Relaxed structures: amorphous SiO2/HfO2 with an oxide layer of 50% Gd and 50% Sr

Each slab has the added oxide between SiO2 below and HfO2 above. Learned potentials melted, quenched and relaxed it. DFT then relaxed only its middle, for up to 12 steps.

A slab (Gd4Hf24O106Si24Sr4), relaxed in r2SCAN:
162
Lattice="10.5 0 0 0 10.5 0 0 0 29" pbc="T T F"
O 2.996 5.014 5.083
O 5.246 6.572 5.424
O 5.366 3.873 5.484
Si 4.455 5.193 5.786
O 0.257 4.085 6.048
O 7.318 8.254 6.019
O 7.016 1.911 6.223
Si 1.819 4.564 6.151
O 10.146 8.079 6.373
Si 5.887 7.631 6.509
O 3.101 0.407 6.605
Si 5.922 2.995 6.744
O 2.465 3.141 6.672
O 1.563 6.036 6.814
O 4.772 8.794 6.762
Si 8.675 8.676 6.857
O 8.685 10.321 6.905
O 2.119 8.527 7.191
Si 8.118 1.306 7.257
Si 0.922 7.451 7.254
Si 3.418 9.474 7.338
Si 3.167 1.871 7.352
O 9.255 2.443 7.368
O 4.248 5.209 7.444
O 4.739 2.2 7.501
Si 10.026 3.853 7.501
O 6.521 4.073 7.835
O 9.201 5.213 7.902
O 6.17 6.789 7.882
O 8.483 7.932 8.282
Si 5.619 5.339 8.355
O 7.323 1.287 8.672
O 0.644 3.569 8.655
O 0.328 7.123 8.747
O 2.486 1.594 8.808
Si 9.276 6.598 8.801
O 3.622 9.763 8.94
Si 2.702 0.308 9.774
O 5.286 5.5 9.897
Si 8.132 1.63 10.03
O 9.055 2.972 10.044
O 1.25 10.079 10.015
Si 0.185 3.312 10.247
O 9.155 0.384 10.309
O 8.898 6.272 10.356
Si 0.142 0.354 10.972
O 6.873 1.669 11.025
O 0.681 1.906 10.995
O 3.377 0.696 11.192
O 0.748 4.494 11.153
Si 5.26 6.095 11.422
Sr 0.503 7.614 11.601
O 5.065 7.749 11.572
Si 8.347 5.835 11.903
O 6.755 5.927 11.961
O 8.563 4.252 12.248
O 4.166 5.262 12.21
O 0.137 10.031 12.331
Si 6.646 1.059 12.489
O 6.628 9.913 12.472
Si 3.759 0.693 12.769
Si 5.491 8.752 12.783
Gd 2.249 4.59 12.925
O 9.056 6.852 12.912
O 5.166 1.538 12.986
O 4.172 9.646 13.199
O 7.841 1.772 13.326
O 1.568 6.529 13.361
Si 8.409 3.315 13.557
O 2.702 1.235 13.825
O 6.041 7.866 14.049
O 9.883 3.124 14.215
Sr 0.328 0.775 14.349
O 7.464 4.011 14.696
O 3.145 4.747 14.97
Sr 8.64 7.849 15.167
Gd 5.144 4.094 15.467
Gd 2.014 6.757 15.471
O 3.849 7.963 15.535
O 8.867 10.2 15.455
Si 5.404 7.66 15.592
Sr 3.877 0.051 15.902
O 5.899 6.182 16.139
O 1.073 8.901 16.053
Gd 9.232 3.962 16.223
O 5.347 2.095 16.3
O 0.185 5.591 16.387
O 6.092 8.922 16.374
O 9.939 1.832 16.697
Si 8.954 0.504 16.806
O 7.583 0.735 17.682
O 7.357 3.94 17.832
O 2.017 0.508 17.907
O 2.112 7.135 17.931
O 4.819 4.054 18.003
Hf 0.952 8.956 17.994
O 9.795 10.259 18.017
O 2.006 3.814 18.066
O 7.377 7.361 18.127
O 4.899 0.266 18.207
Hf 5.998 2.183 18.172
O 10.1 7.408 18.209
O 10.02 3.861 18.336
O 4.825 7.364 18.278
Hf 0.762 5.606 18.424
Hf 6.114 5.703 18.405
Hf 6.027 8.994 18.43
Hf 0.92 2.177 18.459
Hf 3.417 0.348 19.623
Hf 3.451 3.886 19.593
O 2.329 9.094 19.572
Hf 8.694 0.341 19.713
Hf 8.542 3.855 19.685
Hf 3.369 7.313 19.651
Hf 8.744 7.435 19.66
O 7.518 2.109 19.768
O 7.49 9.247 19.778
O 2.316 2.1 19.91
O 4.807 2.184 19.935
O 2.277 5.572 19.891
O 7.508 5.576 19.869
O 10.107 1.935 20.017
O 4.821 5.573 20.078
O 10.024 5.666 20.1
O 4.773 9.104 20.133
O 10.014 9.131 20.174
O 8.896 0.366 21.741
O 3.646 3.845 21.75
O 8.897 3.844 21.742
O 3.659 7.355 21.746
O 8.91 7.355 21.737
O 3.645 0.366 21.751
O 0.926 0.357 21.947
O 6.174 0.357 21.946
O 0.926 3.85 21.948
O 6.175 3.85 21.946
O 0.937 7.353 21.937
O 6.185 7.354 21.934
Hf 5.058 2.104 22.237
Hf 10.31 2.103 22.23
Hf 5.07 5.603 22.228
Hf 10.322 5.601 22.224
Hf 5.07 9.104 22.23
Hf 10.322 9.104 22.222
Hf 2.4 0.354 23.338
Hf 7.653 0.355 23.329
Hf 2.401 3.85 23.337
Hf 7.653 3.85 23.33
Hf 2.408 7.352 23.331
Hf 7.66 7.353 23.322
O 3.696 2.106 23.719
O 8.947 2.104 23.71
O 3.704 5.602 23.701
O 8.954 5.602 23.692
O 3.704 9.106 23.702
O 8.955 9.106 23.691
O 1.252 2.103 23.76
O 6.505 2.104 23.759
O 1.263 5.606 23.755
O 6.514 5.608 23.75
O 1.262 9.1 23.753
O 6.516 9.101 23.752

A slab (Gd4Hf24O106Si24Sr4), relaxed in r2SCAN:
162
Lattice="10.5 0 0 0 10.5 0 0 0 29" pbc="T T F"
O 10.183 8.895 5.202
O 0.717 1.18 5.425
O 9.416 6.224 5.473
O 10.373 3.712 5.551
O 7.665 4.291 5.822
O 4.187 0.811 5.919
Si 0.645 10.102 5.897
O 5.076 3.48 5.965
Si 9.2 7.764 5.968
O 7.568 8.087 6.021
O 2.51 2.918 6.101
Si 9.216 4.729 6.126
O 2.205 9.547 6.052
Si 0.905 2.618 6.227
O 4.89 8.663 6.375
Si 3.995 2.358 6.493
O 5.842 6.102 6.532
Si 6.223 4.49 6.57
Si 3.746 9.859 6.593
Si 6.169 7.696 6.83
O 10.27 10.38 7.23
O 9.73 7.758 7.502
O 0.59 2.769 7.847
O 9.373 4.705 7.757
O 4.166 2.169 8.114
O 6.368 3.982 8.098
Si 9.988 9.17 8.244
O 3.679 10.112 8.213
O 6.127 0.39 8.395
O 6.428 7.874 8.454
Si 10.389 3.931 8.769
Si 4.596 0.791 8.876
O 0.977 9.071 8.864
O 8.571 9.499 8.921
O 0.96 5.097 9.129
Si 7.513 0.187 9.192
O 8.203 1.676 9.241
Si 6.188 4.395 9.633
O 7.149 5.679 9.767
Si 6.68 7.218 9.946
O 4.716 4.819 10.12
O 9.996 3.321 10.207
O 0.27 0.778 10.316
O 4.52 0.968 10.442
O 2.739 6.501 10.43
Si 1.057 9.827 10.367
Si 1.494 5.489 10.589
O 6.633 3.217 10.7
O 5.234 7.311 10.672
O 7.05 0.325 10.808
Si 7.567 1.922 10.763
Si 4.198 6.107 11.03
O 7.779 7.755 11.038
O 2.462 10.147 11.058
Si 10.237 2.035 11.166
O 1.985 4.12 11.307
O 0.132 8.898 11.303
O 0.335 6.201 11.485
Si 3.611 0.584 11.74
O 8.751 1.878 11.861
O 3.16 2.031 12.307
Si 0.391 7.641 12.307
O 8.12 5.401 12.536
Si 7.987 6.997 12.539
O 0.552 2.315 12.556
Si 2.038 3.151 12.623
O 4.146 5.702 12.571
O 4.502 10.263 12.802
O 1.72 7.765 13.109
O 9.458 7.581 13.162
Sr 6.984 10.052 13.213
Sr 6.041 4.369 13.489
O 6.826 7.6 13.456
O 6.488 2.021 13.678
O 1.971 3.962 14.019
Gd 9.889 4.782 14.008
Gd 2.919 6.407 14.39
Si 3.915 9.93 14.405
O 2.571 0.251 14.507
O 4.061 8.316 14.557
Sr 0.337 1.088 15.045
O 0.754 6.058 15.064
O 8.253 5.742 15.284
O 5.21 10.485 15.316
O 4.835 5.392 15.39
O 8.19 0.643 15.535
Hf 6.491 1.589 15.561
Gd 6.094 7.314 15.631
O 9.648 3.511 15.79
Gd 9.857 7.561 15.918
O 7.898 8.621 16.032
O 0.613 9.372 15.999
O 6.543 3.422 16.422
Sr 1.343 4.383 16.926
Hf 8.277 4.551 16.922
O 3.469 3.054 17.117
O 4.627 7.897 17.249
Hf 4.801 4.602 17.327
Hf 8.271 10.038 17.41
O 10.073 0.789 17.507
O 3.185 5.797 17.468
O 6.624 5.839 17.531
O 9.813 5.851 17.545
O 6.468 0.768 17.573
O 3.052 0.221 17.812
Hf 1.134 9.858 17.862
Hf 4.948 9.691 18.124
O 9.675 8.677 18.162
O 6.89 8.931 18.481
O 8.389 3.137 18.611
O 1.575 8.093 18.561
Hf 3.242 2.021 18.848
O 1.337 2.843 18.818
O 5.087 3.194 18.959
Hf 3.158 6.986 19.093
Hf 10.095 1.915 19.174
Hf 6.673 2.013 19.186
Hf 10.175 6.968 19.168
Hf 6.421 7.11 19.163
O 4.833 5.81 19.543
O 1.035 0.422 19.637
O 4.879 0.726 19.617
O 8.319 0.683 19.58
O 1.341 5.882 19.652
O 8.271 6.289 19.656
O 4.586 8.453 19.652
O 3.04 1.828 21.25
O 3.038 7.078 21.248
O 6.543 7.074 21.246
O 10.05 7.08 21.249
O 6.539 1.825 21.25
O 10.046 1.83 21.251
O 6.539 4.548 21.443
O 3.037 4.55 21.446
O 10.04 4.551 21.443
O 3.041 9.801 21.449
O 6.54 9.798 21.444
O 10.042 9.801 21.448
Hf 1.291 0.416 21.736
Hf 4.789 0.414 21.735
Hf 8.289 0.412 21.735
Hf 1.289 5.667 21.732
Hf 4.787 5.662 21.728
Hf 8.288 5.663 21.73
Hf 3.036 3.077 22.835
Hf 6.537 3.076 22.835
Hf 10.039 3.079 22.835
Hf 3.04 8.326 22.835
Hf 6.54 8.324 22.833
Hf 10.043 8.329 22.837
O 1.29 1.786 23.208
O 4.788 1.781 23.208
O 8.285 1.781 23.206
O 1.29 7.034 23.209
O 4.791 7.029 23.202
O 8.291 7.031 23.202
O 1.286 4.228 23.262
O 4.788 4.222 23.256
O 8.288 4.223 23.257
O 1.292 9.476 23.265
O 4.792 9.471 23.26
O 8.288 9.473 23.261

A slab (Gd4Hf24O106Si24Sr4), relaxed in r2SCAN:
162
Lattice="10.5 0 0 0 10.5 0 0 0 29" pbc="T T F"
O 1.71 0.561 5.088
O 2.025 3.406 5.216
O 8.828 3.955 5.527
O 2.77 6.049 5.478
O 9.518 6.581 5.468
O 4.935 7.755 5.591
O 2.35 8.626 5.596
O 10.242 9.147 5.562
Si 1.447 2 5.809
O 10.325 1.927 5.932
Si 1.227 9.735 5.931
O 7.623 1.511 6.037
Si 3.375 7.465 6.046
O 7.717 8.217 6.143
Si 2.111 4.739 6.192
Si 8.882 2.516 6.304
Si 9.522 5.212 6.311
Si 9.323 7.994 6.25
Si 6.15 8.318 6.563
O 0.576 4.932 6.69
O 5.924 9.937 6.655
Si 6.875 0.625 7.203
O 2.175 1.933 7.266
O 3.033 4.495 7.487
O 1.116 10.161 7.521
O 8.635 5.38 7.678
O 3.365 7.484 7.672
O 9.944 7.774 7.756
O 8.842 2.826 7.902
O 5.944 7.46 7.943
O 8.086 10.448 8.048
O 5.98 1.523 8.195
Si 1.67 0.915 8.419
Si 8.258 4.146 8.653
Si 4.543 7.228 8.761
O 6.67 3.954 8.877
O 0.158 1.266 9.038
Si 3.374 4.433 9.059
Si 9.237 0.435 9.208
Si 5.77 2.674 9.305
O 4.24 3.104 9.332
Si 10.041 7.995 9.328
O 4.278 5.733 9.365
O 2.734 0.59 9.544
O 9.63 9.482 9.778
O 1.038 7.796 10
O 4.648 8.219 10.013
O 2.092 4.227 10.051
O 8.984 4.255 10.069
O 9.036 7.026 10.152
O 8.463 1.201 10.387
O 6.149 2.201 10.802
Si 2.646 0.535 11.187
Si 1.181 8.421 11.497
O 1.373 10.018 11.537
Si 7.479 1.677 11.585
O 2.138 2.007 11.644
Si 1.865 3.595 11.551
Si 9.198 4.135 11.643
Gd 5.67 9.123 11.654
O 4.006 0.045 11.81
Si 8.841 7.181 11.766
O 0.258 3.82 11.942
O 7.545 7.945 12.209
O 8.234 2.987 12.276
O 8.986 5.617 12.344
O 10.277 7.951 12.29
O 2.365 7.743 12.403
O 7.09 0.495 12.589
O 2.63 4.379 12.702
Sr 0.86 5.801 13.592
O 4.793 8.388 13.645
Si 3.161 8.325 13.755
O 2.426 9.695 14.182
Sr 10.214 9.863 14.645
Sr 3.545 3.465 14.734
O 2.88 7.211 14.912
Sr 6.362 10.482 14.941
O 4.414 1.297 15.243
O 10.008 7.347 15.181
O 1.573 1.725 15.542
O 7.405 7.828 15.742
Hf 2.888 0.295 15.83
O 1.249 5.026 15.821
Gd 5.27 7.148 15.838
O 4.769 5.044 16.044
O 8.178 5.368 16.148
Si 8.701 6.904 16.055
O 8.437 10.459 16.217
Gd 1.412 7.1 16.596
O 4.52 9.304 16.589
O 1.185 9.513 16.56
Gd 0.954 3.287 16.991
O 9.456 6.887 17.643
O 3.12 3.272 17.67
O 3.152 6.289 17.876
O 2.915 0.539 18.04
O 6.351 1.023 18.009
O 6.378 3.724 17.973
O 9.576 3.876 18.047
Hf 4.535 4.684 17.974
O 6.146 6.341 17.967
O 10 1.196 18.121
Hf 7.932 4.962 18.13
Hf 8.176 10.491 18.119
Hf 4.887 10.124 18.39
Hf 0.886 10.19 18.432
O 6.744 9.08 18.694
O 1.381 8.249 18.855
O 9.585 9.257 19.047
O 1.155 3.131 19.448
Hf 2.913 2.173 19.512
Hf 9.977 7.366 19.545
O 4.365 8.521 19.494
Hf 6.342 2.404 19.596
Hf 9.706 2.569 19.644
Hf 2.875 7.118 19.643
Hf 6.17 7.407 19.611
O 4.556 3.379 19.742
O 7.968 3.637 19.922
O 8.107 6.41 19.891
O 8.115 1.064 19.995
O 1.335 0.656 20.124
O 4.662 0.854 20.058
O 4.624 6.043 20.087
O 1.055 6.153 20.098
O 2.87 2.065 21.711
O 6.37 2.072 21.716
O 9.864 2.069 21.705
O 2.879 7.314 21.706
O 6.385 7.32 21.71
O 9.869 7.315 21.701
O 2.875 4.786 21.907
O 6.374 4.793 21.913
O 9.874 4.787 21.903
O 2.877 10.038 21.898
O 6.375 10.042 21.905
O 9.872 10.041 21.895
Hf 1.123 0.653 22.184
Hf 4.625 0.657 22.197
Hf 8.123 0.661 22.19
Hf 1.124 5.9 22.188
Hf 4.625 5.904 22.195
Hf 8.127 5.908 22.192
Hf 2.871 3.315 23.299
Hf 6.372 3.322 23.303
Hf 9.87 3.316 23.294
Hf 2.876 8.567 23.289
Hf 6.38 8.57 23.295
Hf 9.875 8.569 23.285
O 1.115 2.019 23.66
O 4.618 2.022 23.672
O 8.123 2.027 23.668
O 1.122 4.463 23.722
O 4.619 4.466 23.727
O 8.124 4.47 23.724
O 1.125 7.272 23.654
O 4.63 7.273 23.665
O 8.135 7.276 23.667
O 1.126 9.714 23.709
O 4.625 9.714 23.719
O 8.128 9.72 23.717

A slab (Gd4Hf24O106Si24Sr4), relaxed in r2SCAN:
162
Lattice="10.5 0 0 0 10.5 0 0 0 29" pbc="T T F"
O 8.546 9.016 5.001
O 9.991 1.163 5.198
O 8.214 6.169 5.231
O 1.482 3.083 5.626
O 9.409 3.753 5.644
O 6.736 4.058 5.827
Si 7.879 7.685 5.765
Si 9.007 10.452 5.753
O 2.165 5.665 5.91
O 6.249 7.796 5.92
O 7.59 0.715 5.969
Si 10.462 2.546 5.987
Si 8.198 4.75 6.074
O 4.088 3.887 6.247
O 3.49 7.952 6.213
Si 2.477 4.132 6.394
O 5.176 10.099 6.436
Si 4.969 8.501 6.658
Si 2.273 7.023 6.808
Si 5.566 3.624 6.875
O 0.841 7.789 6.857
Si 6.334 0.602 6.988
O 9.816 9.944 7.078
O 5.664 2.043 7.188
O 8.616 7.689 7.202
O 10.492 2.224 7.57
Si 10.016 8.405 7.579
O 8.33 4.993 7.69
O 2.137 4.033 7.979
O 4.992 8.235 8.247
O 5.89 4.426 8.274
O 2.608 6.528 8.333
O 6.987 0.029 8.353
Si 10.493 1.617 9.046
Si 7.31 4.896 8.955
O 10.152 7.831 9.104
O 1.183 0.568 9.195
Si 2.391 5.125 9.153
O 9.106 0.942 9.442
O 7.533 6.44 9.508
O 3.276 9.711 9.453
Si 7.835 0.026 9.719
Si 4.383 8.547 9.777
O 8.054 8.947 9.763
Si 8.685 7.525 9.863
O 0.176 2.862 10.041
O 1.058 5.326 10.124
O 3.472 4.416 10.159
Si 2.358 0.275 10.309
O 7.652 4.014 10.254
O 3.107 1.726 10.537
O 3.728 7.3 10.592
O 5.426 9.201 10.829
Si 0.502 4.044 11.04
Sr 1.32 7.863 11.078
O 7.298 0.349 11.191
Si 3.219 3.157 11.26
O 9.279 7.308 11.357
O 1.798 10.051 11.595
Si 8.08 4.26 11.856
O 9.718 4.465 11.89
O 1.776 3.626 11.966
Si 6.343 9.795 12.047
O 4.363 3.321 12.332
Sr 4.937 5.79 12.255
O 7.469 5.76 12.285
O 7.121 8.383 12.553
O 7.517 3.103 12.739
Si 8.255 7.199 12.669
O 5.702 0.156 13.206
Gd 5.79 2.353 13.837
O 9.138 7.144 13.954
O 5.602 4.603 14.31
O 1.816 1.66 14.964
O 3.829 6.305 14.981
O 9.558 0.883 15.058
Si 5.223 5.551 15.518
Sr 2.329 4.186 15.609
Si 0.469 1.172 15.723
O 4.188 2.407 15.881
O 6.826 2.38 15.927
O 6.318 6.589 16.084
Sr 8.443 7.78 16.101
O 4.009 9.745 16.073
O 7.211 9.846 16.168
Gd 2.886 7.862 16.267
Hf 3.076 0.863 16.454
Hf 8.117 0.964 16.46
O 1.202 6.331 16.48
O 1.09 10.271 16.471
O 0.271 2.491 16.754
O 4.769 4.71 16.907
Hf 5.585 2.783 17.494
Gd 5.678 9.639 17.809
O 9.428 0.455 18.005
O 4.407 1.06 17.993
O 4.338 7.771 17.951
O 6.972 1.232 18.234
O 6.999 4.154 18.312
O 2.03 4.442 18.257
Gd 5.973 6.171 18.345
O 7.182 8.031 18.312
O 1.877 8.191 18.326
O 1.876 1.119 18.411
Hf 0.778 6.289 18.377
O 9.891 7.813 18.494
Hf 0.66 2.947 18.659
Hf 0.54 9.775 18.688
O 9.965 4.804 18.762
O 4.413 2.997 19.463
Hf 8.286 0.93 19.808
Hf 3.367 1.043 19.818
O 9.599 2.541 19.788
Hf 8.274 4.227 19.825
Hf 3.328 8.023 19.787
O 4.348 9.745 19.812
Hf 3.251 4.519 19.908
Hf 8.369 8.169 19.869
O 4.386 6.17 19.956
O 9.681 9.787 20.144
O 7.555 6.193 20.216
O 1.815 6.289 20.22
O 1.931 2.796 20.341
O 1.879 9.822 20.288
O 7.148 9.758 20.328
O 7.197 2.641 20.443
O 3.103 0.982 21.954
O 8.355 0.984 21.963
O 3.101 4.486 21.956
O 8.352 4.487 21.963
O 3.103 7.985 21.954
O 8.354 7.983 21.962
O 0.575 0.989 22.154
O 5.827 0.992 22.154
O 0.574 4.489 22.151
O 5.826 4.491 22.154
O 0.576 7.988 22.153
O 5.828 7.991 22.156
Hf 1.689 2.74 22.439
Hf 6.941 2.74 22.446
Hf 1.69 6.239 22.439
Hf 6.942 6.24 22.448
Hf 1.691 9.739 22.439
Hf 6.943 9.74 22.447
Hf 4.354 0.988 23.539
Hf 9.607 0.989 23.546
Hf 4.354 4.489 23.54
Hf 9.607 4.489 23.545
Hf 4.354 7.989 23.541
Hf 9.607 7.988 23.545
O 3.059 2.737 23.91
O 8.311 2.74 23.919
O 3.061 6.24 23.911
O 8.312 6.241 23.921
O 3.061 9.737 23.912
O 8.313 9.736 23.92
O 0.253 2.74 23.967
O 5.5 2.739 23.967
O 0.254 6.238 23.966
O 5.501 6.239 23.968
O 0.253 9.74 23.966
O 5.501 9.741 23.967

A slab (Gd4Hf24O106Si24Sr4), relaxed in r2SCAN:
162
Lattice="10.5 0 0 0 10.5 0 0 0 29" pbc="T T F"
O 1.194 2.421 5.173
O 9.444 0.815 5.532
O 3.773 2.955 5.598
O 1.853 4.984 5.555
O 1.628 7.661 5.651
O 5.391 8.342 5.807
O 7.312 9.922 5.831
O 5.031 0.62 5.947
Si 2.246 3.444 5.891
O 3.962 6.274 5.877
Si 0.433 1.247 5.995
O 1.341 10.381 5.952
O 9.752 8.802 6.121
Si 2.404 6.354 6.245
O 6.418 5.698 6.378
Si 0.856 8.887 6.389
Si 5.823 9.786 6.42
Si 8.786 10.09 6.384
Si 4.861 2.137 6.505
O 6.269 3.005 6.517
Si 5.295 6.881 6.52
Si 6.443 4.4 7.37
O 0.125 1.775 7.498
O 2.088 3.343 7.489
O 2.34 6.485 7.875
O 1.108 8.76 7.987
O 5.719 9.681 8.049
O 8.699 10.322 7.999
O 4.353 1.982 8.056
O 5.27 7.155 8.122
O 5.158 4.375 8.365
O 7.704 4.504 8.401
Si 0.986 2.712 8.478
Si 1.553 7.498 8.888
Si 5.941 8.342 8.978
O 0.121 3.906 9.125
O 7.563 8.188 9.211
Si 3.561 1.653 9.398
O 1.948 1.839 9.446
Si 8.394 9.634 9.456
O 0.543 6.446 9.615
Si 4.324 4.356 9.738
O 2.73 4.771 9.775
O 2.544 8.209 9.98
O 3.811 0.236 10.139
Si 1.132 4.95 10.101
O 9.78 9.375 10.249
Sr 8.412 5.378 10.293
O 5.111 8.505 10.338
O 4.246 2.792 10.371
O 7.409 10.391 10.524
O 5.185 5.307 10.702
Si 3.66 9.151 10.691
O 0.584 0.801 11.642
O 0.855 4.844 11.65
Si 10.282 9.871 11.75
O 7.097 4.313 12.186
Si 7.371 10.209 12.193
Si 5.615 4.956 12.255
O 3.497 9.446 12.252
O 0.701 8.797 12.433
Gd 4.282 1.271 12.511
O 8.939 10.277 12.617
O 6.879 8.741 12.687
O 6.414 0.836 12.821
O 4.414 4.064 12.857
O 5.722 6.432 12.906
Si 0.738 1.706 12.992
O 2.247 2.417 12.989
O 10.054 2.737 13.202
Gd 2.32 4.783 13.415
Si 6.706 7.463 13.691
Gd 8.326 3.735 13.999
O 8.126 6.8 14.077
Gd 2.091 9.115 14.075
O 0.961 0.701 14.312
O 3.726 0.491 14.457
O 0.872 7.254 14.675
O 5.708 7.938 14.931
Hf 2.601 2.016 15.244
O 1.816 3.842 15.185
O 4.163 5.68 15.334
O 4.417 2.926 15.454
O 8.036 2.348 15.638
Hf 9.701 6.822 15.568
O 6.506 4.543 15.689
O 9.329 4.849 15.653
Sr 5.959 0.817 15.926
Si 4.624 7.176 15.908
Si 4.937 4.352 16.045
O 3.244 8.026 16.069
Sr 9.832 0.858 16.361
O 8.584 8.248 16.411
O 1.621 1.609 16.855
Hf 8.01 3.997 17.058
O 5.472 6.905 17.285
O 0.303 6.606 17.415
Sr 1.499 4.262 17.646
O 4.597 4.402 17.629
O 0.67 9.538 17.588
O 4.45 1.054 17.727
O 6.309 9.586 17.657
Hf 1.951 7.924 17.849
Hf 7.292 7.915 17.872
O 9.373 3.02 18.145
O 8.147 5.788 18.129
O 6.819 2.805 18.202
O 8.734 0.415 18.622
Hf 2.39 0.9 18.619
O 2.952 6.383 18.61
O 3.165 9.332 18.588
O 2.842 2.859 18.91
Hf 4.78 2.602 19.184
Hf 4.789 6.063 19.154
Hf 4.996 9.938 19.203
Hf 9.858 6.274 19.274
O 8.669 8.109 19.299
Hf 10.069 9.611 19.296
Hf 8.201 2.075 19.449
O 5.783 7.855 19.65
O 0.439 4.74 19.735
O 0.752 7.874 19.693
O 0.753 0.732 19.775
O 6.318 1.016 19.829
O 5.698 4.431 19.858
O 3.79 0.889 20.025
O 4.676 2.677 21.394
O 9.926 2.679 21.392
O 4.675 6.18 21.393
O 9.925 6.18 21.391
O 4.674 9.678 21.392
O 9.925 9.681 21.391
O 1.954 2.671 21.589
O 7.203 2.673 21.589
O 1.953 6.17 21.588
O 7.204 6.171 21.59
O 1.953 9.671 21.588
O 7.203 9.671 21.588
Hf 0.84 0.922 21.877
Hf 6.09 0.921 21.876
Hf 0.841 4.421 21.877
Hf 6.091 4.423 21.878
Hf 0.841 7.922 21.875
Hf 6.09 7.922 21.877
Hf 3.426 2.671 22.979
Hf 8.677 2.672 22.978
Hf 3.425 6.171 22.978
Hf 8.677 6.172 22.977
Hf 3.426 9.67 22.976
Hf 8.676 9.671 22.977
O 4.722 0.923 23.349
O 4.721 4.426 23.349
O 9.972 4.427 23.347
O 4.721 7.926 23.35
O 9.972 7.927 23.347
O 2.281 0.92 23.403
O 7.531 0.921 23.401
O 9.972 0.926 23.35
O 2.28 4.42 23.403
O 7.531 4.421 23.405
O 2.281 7.92 23.401
O 7.532 7.921 23.402

A slab (Gd4Hf24O106Si24Sr4), relaxed in r2SCAN:
162
Lattice="10.5 0 0 0 10.5 0 0 0 29" pbc="T T F"
O 4.05 3.231 5.102
O 6.595 4.036 5.175
O 1.349 4.02 5.355
O 7.47 6.649 5.365
O 6.12 1.372 5.512
O 5.039 7.69 5.52
O 3.249 5.728 5.585
Si 5.555 2.891 5.687
O 6.96 9.418 5.722
Si 2.902 4.169 5.835
O 9.084 4.483 5.773
Si 7.578 5.099 5.939
Si 6.583 7.89 6.002
O 8.576 0.774 6.193
Si 0.034 3.964 6.339
Si 3.808 7.034 6.349
Si 7.029 0.372 6.448
O 2.605 8.134 6.459
O 0.008 2.388 6.727
O 0.534 10.145 6.691
Si 9.966 0.881 7.003
O 5.448 2.96 7.293
Si 1.488 8.949 7.345
O 2.979 3.756 7.426
O 0.316 5.029 7.531
O 6.995 5.216 7.474
O 6.71 7.757 7.626
O 4.504 6.445 7.723
O 0.514 7.755 7.901
O 6.599 0.377 8.072
Si 6.077 6.374 8.193
Si 4.164 3.02 8.25
O 2.411 9.719 8.43
O 9.461 0.794 8.533
Si 0.559 6.25 8.541
O 3.743 1.508 8.659
O 2.102 6.027 9.085
Si 7.931 0.473 9.223
Si 2.544 0.611 9.249
O 1.34 1.703 9.421
O 4.352 4.106 9.466
O 9.98 6.045 9.705
O 6.007 6.528 9.83
Si 3.075 5.091 9.989
O 7.79 4.461 10.085
O 7.493 1.608 10.212
O 8.15 9.622 10.204
Si 9.241 4.824 10.507
O 10.126 3.423 10.573
O 2.898 0.084 10.705
Si 1.105 2.743 10.661
O 2.134 3.999 10.695
O 3.772 6.029 11.098
Gd 6.448 3.122 11.228
Si 5.368 6.356 11.336
Si 8.54 9.531 11.79
O 5.194 10.244 11.765
Si 3.854 0.645 11.861
O 4.326 2.169 11.885
O 1.241 2.073 12.099
O 9.367 5.361 12.066
O 9.356 8.091 12.135
O 6.046 5.19 12.19
O 9.459 0.215 12.342
O 5.341 7.679 12.324
Si 5.714 9.174 12.829
O 7.301 9.373 12.86
Si 9.32 6.687 12.966
Gd 9.759 2.43 13.056
O 7.616 2.991 13.085
O 3.006 0.101 13.159
Sr 3.079 3.307 13.642
Sr 0.686 9.562 13.671
O 0.221 6.712 13.873
O 8.178 6.463 14.1
O 0.696 4.033 14.279
O 5.04 9.491 14.328
Gd 6.64 4.575 14.382
O 4.591 4.852 14.653
Si 3.573 10.36 14.703
O 10.335 1.253 14.836
Si 0.61 5.482 14.936
O 3.556 1.328 15.331
O 2.591 9.231 15.309
O 8.892 8.85 15.367
Sr 4.071 7.074 15.485
Gd 8.604 0.464 15.769
O 1.893 5.992 15.774
O 7.117 2.25 16.018
Hf 8.613 7.085 16.072
O 10.006 5.527 16.186
O 6.809 6.038 16.238
Sr 1.399 2.038 16.641
O 10.24 0.197 17.505
O 10.314 7.683 17.618
O 2.431 0.249 17.846
Hf 6.568 2.324 17.84
O 2.15 4.202 17.83
Hf 1.193 5.973 17.769
O 5.191 7.715 17.811
O 7.689 0.376 17.872
O 2.408 7.602 17.856
O 7.731 7.649 17.916
O 7.737 4.119 17.959
Hf 1.098 9.291 18.13
O 5.166 3.779 18.156
Hf 6.401 5.713 18.199
O 5.258 0.737 18.27
Hf 6.301 9.353 18.445
O 10.124 2.373 19.076
O 10.134 5.651 19.137
Hf 9.156 0.589 19.279
Hf 3.501 4.167 19.291
Hf 3.609 0.449 19.379
Hf 9.032 3.963 19.433
Hf 9.111 7.54 19.384
Hf 3.764 7.556 19.379
O 4.825 5.832 19.486
O 10.216 9.301 19.646
O 7.638 2.239 19.79
O 2.875 2.299 19.824
O 2.334 5.881 19.794
O 7.655 5.888 19.848
O 4.883 9.265 19.8
O 2.361 9.253 19.861
O 7.677 9.252 19.881
O 3.603 0.551 21.492
O 8.852 0.551 21.485
O 3.601 4.047 21.493
O 8.85 4.048 21.488
O 3.598 7.545 21.486
O 8.848 7.547 21.481
O 6.32 0.546 21.683
O 1.073 0.55 21.686
O 1.071 4.048 21.687
O 6.32 4.045 21.685
O 1.067 7.548 21.676
O 6.318 7.547 21.675
Hf 2.187 2.3 21.977
Hf 7.436 2.297 21.97
Hf 2.184 5.8 21.97
Hf 7.434 5.797 21.964
Hf 2.184 9.297 21.968
Hf 7.434 9.296 21.962
Hf 4.849 0.544 23.077
Hf 10.098 0.547 23.073
Hf 4.848 4.046 23.078
Hf 10.095 4.048 23.076
Hf 4.848 7.545 23.07
Hf 10.095 7.547 23.068
O 8.799 2.3 23.447
O 3.549 5.8 23.448
O 8.797 5.803 23.443
O 3.55 9.296 23.443
O 8.8 9.298 23.438
O 0.741 2.298 23.5
O 3.55 2.3 23.456
O 5.993 2.294 23.496
O 0.74 5.8 23.494
O 5.992 5.798 23.492
O 0.742 9.294 23.492
O 5.994 9.293 23.492
